Relaxed structures: CaCo3B2

In CaCo3B2, one Ca atom in 6 was replaced by La or Lu. All runs used one cell of 36 atoms, in which the atoms and the lattice relaxed.

CaCo3B2 (P6/mmm), relaxed in r2SCAN+SOC:
{"group": "P6/mmm", "cell": {"a": 5.166, "c": 2.741}, "sites": [["B", "2c", "1/3", "2/3", 0], ["Ca", "1a", 0, 0, 0], ["Co", "3g", 0, 0.5, 0.5]]}

CaCo3B2 (P6/mmm), relaxed in HSE06:
{"group": "P6/mmm", "cell": {"a": 5.15, "c": 2.725}, "sites": [["B", "2c", "1/3", "2/3", 0], ["Ca", "1a", 0, 0, 0], ["Co", "3g", 0, 0.5, 0.5]]}

La substituting for Ca in CaCo3B2 (P6/mmm), 1 in 6, relaxed in r2SCAN:
{"group": "R-3m", "cell": {"a": 8.976, "c": 16.519}, "sites": [["B", "18f", 0, 0.335, 0], ["B", "18g", 0, 0.3332, 0.5], ["Ca", "3b", 0, 0, 0.5], ["Ca", "6c", 0, 0, 0.1702], ["Ca", "6c", 0, 0, 0.3344], ["Co", "18h", 0.0002, 0.5001, 0.0835], ["Co", "18h", 0.0009, 0.5005, 0.4173], ["Co", "18h", 0.0012, 0.5006, 0.2492], ["La", "3a", 0, 0, 0]]}

La substituting for Ca in CaCo3B2 (P6/mmm), 1 in 6, relaxed in PBEsol:
{"group": "R-3m", "cell": {"a": 8.92, "c": 16.521}, "sites": [["B", "18f", 0, 0.3345, 0], ["B", "18g", 0, 0.3333, 0.5], ["Ca", "3b", 0, 0, 0.5], ["Ca", "6c", 0, 0, 0.1701], ["Ca", "6c", 0, 0, 0.3344], ["Co", "18h", 0.0002, 0.5001, 0.0834], ["Co", "18h", 0.001, 0.5005, 0.4173], ["Co", "18h", 0.0013, 0.5006, 0.2492], ["La", "3a", 0, 0, 0]]}

La substituting for Ca in CaCo3B2 (P6/mmm), 1 in 6, relaxed in r2SCAN+SOC:
{"group": "R-3m", "cell": {"a": 8.974, "c": 16.53}, "sites": [["B", "18f", 0, 0.335, 0], ["B", "18g", 0, 0.3332, 0.5], ["Ca", "3b", 0, 0, 0.5], ["Ca", "6c", 0, 0, 0.1703], ["Ca", "6c", 0, 0, 0.3345], ["Co", "18h", 0.0002, 0.5001, 0.0835], ["Co", "18h", 0.0008, 0.5004, 0.4173], ["Co", "18h", 0.0011, 0.5005, 0.2492], ["La", "3a", 0, 0, 0]]}

La substituting for Ca in CaCo3B2 (P6/mmm), 1 in 6, relaxed in HSE06:
{"group": "R-3m", "cell": {"a": 8.947, "c": 16.417}, "sites": [["B", "18f", 0, 0.335, 0], ["B", "18g", 0, 0.3332, 0.5], ["Ca", "3b", 0, 0, 0.5], ["Ca", "6c", 0, 0, 0.1708], ["Ca", "6c", 0, 0, 0.3347], ["Co", "18h", 0.0001, 0.5001, 0.0836], ["Co", "18h", 0.0003, 0.5002, 0.4173], ["Co", "18h", 0.0004, 0.5002, 0.2492], ["La", "3a", 0, 0, 0]]}

Lu substituting for Ca in CaCo3B2 (P6/mmm), 1 in 6, relaxed in r2SCAN:
{"group": "R-3m", "cell": {"a": 8.911, "c": 16.53}, "sites": [["B", "18f", 0, 0.3333, 0], ["B", "18g", 0, 0.3328, 0.5], ["Ca", "3b", 0, 0, 0.5], ["Ca", "6c", 0, 0, 0.1706], ["Ca", "6c", 0, 0, 0.3346], ["Co", "18h", 0.0002, 0.5001, 0.917], ["Co", "18h", 0.0042, 0.5021, 0.5834], ["Co", "18h", 0.0044, 0.5022, 0.7502], ["Lu", "3a", 0, 0, 0]]}

Lu substituting for Ca in CaCo3B2 (P6/mmm), 1 in 6, relaxed in PBEsol:
{"group": "R-3m", "cell": {"a": 8.853, "c": 16.565}, "sites": [["B", "18f", 0, 0.3332, 0], ["B", "18g", 0, 0.3327, 0.5], ["Ca", "3b", 0, 0, 0.5], ["Ca", "6c", 0, 0, 0.1707], ["Ca", "6c", 0, 0, 0.3346], ["Co", "18h", 0.0001, 0.5001, 0.917], ["Co", "18h", 0.0043, 0.5022, 0.5834], ["Co", "18h", 0.0045, 0.5022, 0.7503], ["Lu", "3a", 0, 0, 0]]}

Lu substituting for Ca in CaCo3B2 (P6/mmm), 1 in 6, relaxed in r2SCAN+SOC:
{"group": "R-3m", "cell": {"a": 8.908, "c": 16.542}, "sites": [["B", "18f", 0, 0.3333, 0], ["B", "18g", 0, 0.3329, 0.5], ["Ca", "3b", 0, 0, 0.5], ["Ca", "6c", 0, 0, 0.1706], ["Ca", "6c", 0, 0, 0.3346], ["Co", "18h", 0.0002, 0.5001, 0.917], ["Co", "18h", 0.0043, 0.5021, 0.5834], ["Co", "18h", 0.0044, 0.5022, 0.7502], ["Lu", "3a", 0, 0, 0]]}

Lu substituting for Ca in CaCo3B2 (P6/mmm), 1 in 6, relaxed in HSE06:
{"group": "R-3m", "cell": {"a": 8.893, "c": 16.414}, "sites": [["B", "18f", 0, 0.3334, 0], ["B", "18g", 0, 0.333, 0.5], ["Ca", "3b", 0, 0, 0.5], ["Ca", "6c", 0, 0, 0.1708], ["Ca", "6c", 0, 0, 0.3347], ["Co", "18h", 0.0001, 0.5001, 0.9169], ["Co", "18h", 0.0036, 0.5018, 0.5835], ["Co", "18h", 0.0037, 0.5019, 0.7502], ["Lu", "3a", 0, 0, 0]]}
